Relaxed structures from a DFT study of MoO2Cl2 adsorbed on Si-terminated tetragonal MoSi2(112) precovered with 7.3 O per nm²

They can include metastable forms and reference structures, such as a clean host or a free molecule. Learned potentials proposed many of the starting structures, and made any amorphous part.

A slab (Cl2Mo25O11Si60, net moment 1.3 μB), relaxed in rev-vdW-DF2 with the first 48 atoms held:
98
Lattice="12.8556 0 0 -3.222 9.6417 0 0 0 25" pbc="T T F"
Si 3.178 3.18 6
Si 9.606 3.18 6
Si -0.039 6.394 6
Si 6.389 6.394 6
Si 3.172 9.608 6
Si 9.6 9.608 6
Si 5.609 2.397 6.673
Si 12.036 2.397 6.673
Si 2.392 5.611 6.673
Si 8.82 5.611 6.673
Si -0.825 8.825 6.673
Si 5.603 8.825 6.673
Mo 1.581 1.583 7.321
Mo 8.009 1.583 7.321
Mo 4.793 4.797 7.321
Mo 11.22 4.797 7.321
Mo 1.576 8.011 7.321
Mo 8.004 8.011 7.321
Si 3.982 0.769 7.968
Si 10.41 0.769 7.968
Si 0.765 3.983 7.968
Si 7.193 3.983 7.968
Si 3.977 7.197 7.968
Si 10.404 7.197 7.968
Si 3.196 3.199 8.641
Si 9.624 3.199 8.641
Si -0.02 6.413 8.641
Si 6.407 6.413 8.641
Si 3.191 9.627 8.641
Si 9.619 9.627 8.641
Mo 5.597 2.385 9.289
Mo 12.024 2.385 9.289
Mo 2.38 5.599 9.289
Mo 8.808 5.599 9.289
Mo -0.836 8.813 9.289
Mo 5.591 8.813 9.289
Si 1.57 1.571 9.937
Si 7.997 1.571 9.937
Si 4.781 4.785 9.937
Si 11.209 4.785 9.937
Si 1.564 7.999 9.937
Si 7.992 7.999 9.937
Si 4 0.787 10.609
Si 10.428 0.787 10.609
Si 0.784 4.001 10.609
Si 7.212 4.001 10.609
Si 3.995 7.215 10.609
Si 10.423 7.215 10.609
Mo 9.595 3.195 11.226
Mo 3.176 9.581 11.224
Mo 9.626 9.63 11.189
Mo 3.186 3.209 11.303
Mo -0.012 6.4 11.277
Mo 6.386 6.404 11.281
Si 5.648 2.367 11.848
Si 2.36 5.587 11.927
Si 5.613 8.822 11.856
Si 11.966 2.373 11.982
Si -0.894 8.854 12.004
Si 8.799 5.572 12.141
Si 1.589 1.582 12.539
Si 4.785 4.801 12.484
Si 8.114 8.062 12.478
Si 11.207 4.886 12.568
Si 1.583 8.023 12.63
Si 8.258 1.716 12.84
Mo 10.486 0.675 13.126
Mo 4.082 0.774 13.198
Mo 0.692 3.969 13.22
Mo 7.12 3.969 13.205
Mo 10.367 7.305 13.216
Mo 4.068 7.25 13.255
Si 6.618 0.164 13.613
Si 3.116 2.976 13.837
Si 0.092 6.347 13.797
Si 6.174 6.069 13.984
Si 5.689 2.381 14.467
Si 2.317 5.803 14.453
Si 5.984 8.616 14.465
Si 11.302 2.357 14.704
O -0.8 7.4 14.769
O -0.21 3.263 14.866
O 2.668 4.21 14.93
O 11.895 0.764 15.003
Si 8.813 4.093 15.001
O 7.05 7.155 15.051
Si -0.206 9.04 15.093
Si -3.044 9.162 15.105
Si 8.82 6.888 15.23
O 3.129 6.889 15.421
O 10.095 3.185 15.53
Mo 2.723 8.858 15.63
O 1.619 0.063 15.708
O 8.851 5.414 15.999
O 9.153 8.135 16.262
O 0.901 8.692 16.282
Cl 5.045 8.992 16.517
Cl 5.776 1.691 16.583

A slab (Cl2Mo25O11Si60, net moment 1.1 μB), relaxed in rev-vdW-DF2 with the first 48 atoms held:
98
Lattice="12.8556 0 0 -3.222 9.6417 0 0 0 25" pbc="T T F"
Si 3.178 3.18 6
Si 9.606 3.18 6
Si -0.039 6.394 6
Si 6.389 6.394 6
Si 3.172 9.608 6
Si 9.6 9.608 6
Si 5.609 2.397 6.673
Si 12.036 2.397 6.673
Si 2.392 5.611 6.673
Si 8.82 5.611 6.673
Si -0.825 8.825 6.673
Si 5.603 8.825 6.673
Mo 1.581 1.583 7.321
Mo 8.009 1.583 7.321
Mo 4.793 4.797 7.321
Mo 11.22 4.797 7.321
Mo 1.576 8.011 7.321
Mo 8.004 8.011 7.321
Si 3.982 0.769 7.968
Si 10.41 0.769 7.968
Si 0.765 3.983 7.968
Si 7.193 3.983 7.968
Si 3.977 7.197 7.968
Si 10.404 7.197 7.968
Si 3.196 3.199 8.641
Si 9.624 3.199 8.641
Si -0.02 6.413 8.641
Si 6.407 6.413 8.641
Si 3.191 9.627 8.641
Si 9.619 9.627 8.641
Mo 5.597 2.385 9.289
Mo 12.024 2.385 9.289
Mo 2.38 5.599 9.289
Mo 8.808 5.599 9.289
Mo -0.836 8.813 9.289
Mo 5.591 8.813 9.289
Si 1.57 1.571 9.937
Si 7.997 1.571 9.937
Si 4.781 4.785 9.937
Si 11.209 4.785 9.937
Si 1.564 7.999 9.937
Si 7.992 7.999 9.937
Si 4 0.787 10.609
Si 10.428 0.787 10.609
Si 0.784 4.001 10.609
Si 7.212 4.001 10.609
Si 3.995 7.215 10.609
Si 10.423 7.215 10.609
Mo -0.041 6.399 11.241
Mo 6.387 6.423 11.244
Mo 3.183 9.621 11.213
Mo 3.205 3.187 11.256
Mo 9.643 3.198 11.332
Mo 9.616 9.6 11.252
Si 5.582 2.457 11.886
Si 5.596 8.778 11.915
Si 12.019 2.334 11.972
Si 2.364 5.596 11.976
Si 8.771 5.602 11.988
Si -0.831 8.729 12.144
Si 1.663 1.525 12.436
Si 4.809 4.902 12.493
Si 1.589 8.049 12.464
Si 8.123 1.657 12.587
Si 8.053 8.035 12.564
Si -1.496 4.854 12.653
Mo 10.39 0.721 13.186
Mo 4.106 0.813 13.161
Mo 0.897 3.869 13.168
Mo 7.142 3.984 13.16
Mo 10.351 7.161 13.202
Mo 3.898 7.293 13.193
Si 6.553 0.256 13.613
Si 2.996 2.956 13.984
Si 9.833 2.911 14.191
Si 6.555 5.956 14.387
Si -2.841 9.162 14.48
Si -0.486 2.46 14.572
Si 5.456 2.701 14.562
Si 5.578 8.878 14.58
O 12.095 0.754 14.747
Si 1.367 5.657 14.742
O 5.428 7.127 14.738
O 8.765 4.091 14.757
Si 9.169 5.767 15.003
O 2.549 6.811 14.98
O 4.103 3.646 15.05
Si 3.106 0.008 15.159
Si -1.355 6.402 15.192
O 11.055 3.115 15.344
O 7.703 6.332 15.532
Mo 2.602 8.86 15.524
O 1.515 0.074 15.589
O 0.142 6.12 15.78
O 10.336 5.819 16.224
O 0.727 8.829 16.274
Cl 5.85 1.647 16.504
Cl 4.791 8.974 16.722

A slab (Cl2Mo25O11Si60, net moment 0.7 μB), relaxed in rev-vdW-DF2 with the first 48 atoms held:
98
Lattice="12.8556 0 0 -3.222 9.6417 0 0 0 25" pbc="T T F"
Si 3.178 3.18 6
Si 9.606 3.18 6
Si -0.039 6.394 6
Si 6.389 6.394 6
Si 3.172 9.608 6
Si 9.6 9.608 6
Si 5.609 2.397 6.673
Si 12.036 2.397 6.673
Si 2.392 5.611 6.673
Si 8.82 5.611 6.673
Si -0.825 8.825 6.673
Si 5.603 8.825 6.673
Mo 1.581 1.583 7.321
Mo 8.009 1.583 7.321
Mo 4.793 4.797 7.321
Mo 11.22 4.797 7.321
Mo 1.576 8.011 7.321
Mo 8.004 8.011 7.321
Si 3.982 0.769 7.968
Si 10.41 0.769 7.968
Si 0.765 3.983 7.968
Si 7.193 3.983 7.968
Si 3.977 7.197 7.968
Si 10.404 7.197 7.968
Si 3.196 3.199 8.641
Si 9.624 3.199 8.641
Si -0.02 6.413 8.641
Si 6.407 6.413 8.641
Si 3.191 9.627 8.641
Si 9.619 9.627 8.641
Mo 5.597 2.385 9.289
Mo 12.024 2.385 9.289
Mo 2.38 5.599 9.289
Mo 8.808 5.599 9.289
Mo -0.836 8.813 9.289
Mo 5.591 8.813 9.289
Si 1.57 1.571 9.937
Si 7.997 1.571 9.937
Si 4.781 4.785 9.937
Si 11.209 4.785 9.937
Si 1.564 7.999 9.937
Si 7.992 7.999 9.937
Si 4 0.787 10.609
Si 10.428 0.787 10.609
Si 0.784 4.001 10.609
Si 7.212 4.001 10.609
Si 3.995 7.215 10.609
Si 10.423 7.215 10.609
Mo 9.602 9.64 11.198
Mo 3.183 3.211 11.262
Mo 9.613 3.174 11.251
Mo -0.013 6.404 11.264
Mo 6.399 6.403 11.274
Mo 3.199 9.581 11.288
Si 5.652 2.353 11.855
Si 2.369 5.588 11.924
Si 5.6 8.813 11.854
Si -0.907 8.875 11.992
Si 11.97 2.391 12.055
Si 8.806 5.562 12.151
Si 4.801 4.783 12.439
Si 1.584 1.613 12.509
Si 8.122 8.066 12.487
Si -1.608 4.868 12.578
Si 1.594 8.04 12.579
Si 8.088 1.552 12.746
Mo 4.044 0.786 13.098
Mo 10.458 0.66 13.193
Mo 7.135 3.946 13.159
Mo 0.79 4.018 13.245
Mo 4.043 7.167 13.236
Mo 10.407 7.302 13.216
Si 3.313 2.943 13.765
Si 0.095 6.349 13.767
Si 3.18 9.567 13.893
Si 6.084 5.919 14.113
Si 5.968 8.465 14.389
Si 5.898 2.228 14.492
Si 2.566 5.747 14.616
Si 11.585 2.401 14.658
O 2.65 4.047 14.823
O -0.702 7.441 14.771
Si 8.886 4.013 14.874
O 11.912 0.766 15.012
O 0.009 3.294 15.012
Si -0.149 9.119 15.026
O 7.051 7.068 15.061
Si -3.008 9.132 15.089
Si 8.844 6.833 15.187
O 10.184 3.05 15.307
O 1.65 0.05 15.698
O 8.965 5.326 15.892
Mo 2.783 8.191 15.954
O 2.442 6.327 16.173
O 9.159 8.094 16.22
O 1.052 8.867 16.207
Cl 5.82 2.191 16.607
Cl 4.942 8.858 16.628

A slab (Mo24O9Si60), relaxed in rev-vdW-DF2 with the first 48 atoms held:
93
Lattice="12.8556 0 0 -3.222 9.6417 0 0 0 25" pbc="T T F"
Si 3.178 3.18 6
Si 9.606 3.18 6
Si -0.039 6.394 6
Si 6.389 6.394 6
Si 3.172 9.608 6
Si 9.6 9.608 6
Si 5.609 2.397 6.673
Si 12.036 2.397 6.673
Si 2.392 5.611 6.673
Si 8.82 5.611 6.673
Si -0.825 8.825 6.673
Si 5.603 8.825 6.673
Mo 1.581 1.583 7.321
Mo 8.009 1.583 7.321
Mo 4.793 4.797 7.321
Mo 11.22 4.797 7.321
Mo 1.576 8.011 7.321
Mo 8.004 8.011 7.321
Si 3.982 0.769 7.968
Si 10.41 0.769 7.968
Si 0.765 3.983 7.968
Si 7.193 3.983 7.968
Si 3.977 7.197 7.968
Si 10.404 7.197 7.968
Si 3.196 3.199 8.641
Si 9.624 3.199 8.641
Si -0.02 6.413 8.641
Si 6.407 6.413 8.641
Si 3.191 9.627 8.641
Si 9.619 9.627 8.641
Mo 5.597 2.385 9.289
Mo 12.024 2.385 9.289
Mo 2.38 5.599 9.289
Mo 8.808 5.599 9.289
Mo -0.836 8.813 9.289
Mo 5.591 8.813 9.289
Si 1.57 1.571 9.937
Si 7.997 1.571 9.937
Si 4.781 4.785 9.937
Si 11.209 4.785 9.937
Si 1.564 7.999 9.937
Si 7.992 7.999 9.937
Si 4 0.787 10.609
Si 10.428 0.787 10.609
Si 0.784 4.001 10.609
Si 7.212 4.001 10.609
Si 3.995 7.215 10.609
Si 10.423 7.215 10.609
Mo -0.023 6.396 11.235
Mo 6.397 6.413 11.231
Mo 9.612 9.625 11.217
Mo 3.178 3.192 11.28
Mo 9.619 3.177 11.317
Mo 3.196 9.622 11.278
Si 5.591 2.418 11.891
Si 2.402 5.547 11.878
Si 5.604 8.777 11.897
Si 12.017 2.348 11.997
Si 8.759 5.609 11.982
Si -0.852 8.798 11.959
Si 1.631 1.552 12.483
Si -1.592 4.833 12.495
Si 4.832 4.889 12.545
Si 8.082 8.043 12.526
Si 1.632 8.053 12.486
Si 8.028 1.605 12.68
Mo 10.434 7.203 13.099
Mo 10.423 0.72 13.173
Mo 4.044 0.772 13.151
Mo 7.159 4.011 13.207
Mo 3.935 7.218 13.159
Mo 0.786 4.018 13.28
Si 3.161 9.629 13.897
Si 2.9 2.879 14.095
Si 9.821 2.833 14.253
Si 1.872 6.108 14.258
Si 5.419 2.673 14.389
Si 5.496 8.961 14.376
Si 6.717 6.062 14.525
Si -0.363 8.604 14.512
Si -0.494 2.381 14.601
Si -0.831 5.886 14.613
Si -2.841 8.974 14.647
O 8.884 4.149 14.723
O 12.236 0.672 14.819
O 5.541 7.242 14.839
Si 9.48 5.798 14.944
O 4.108 3.463 15.154
O 0.395 7.084 15.152
O 11.026 2.919 15.428
O 8.01 6.396 15.539
O -1.519 9.219 15.63
O 10.876 5.628 15.873
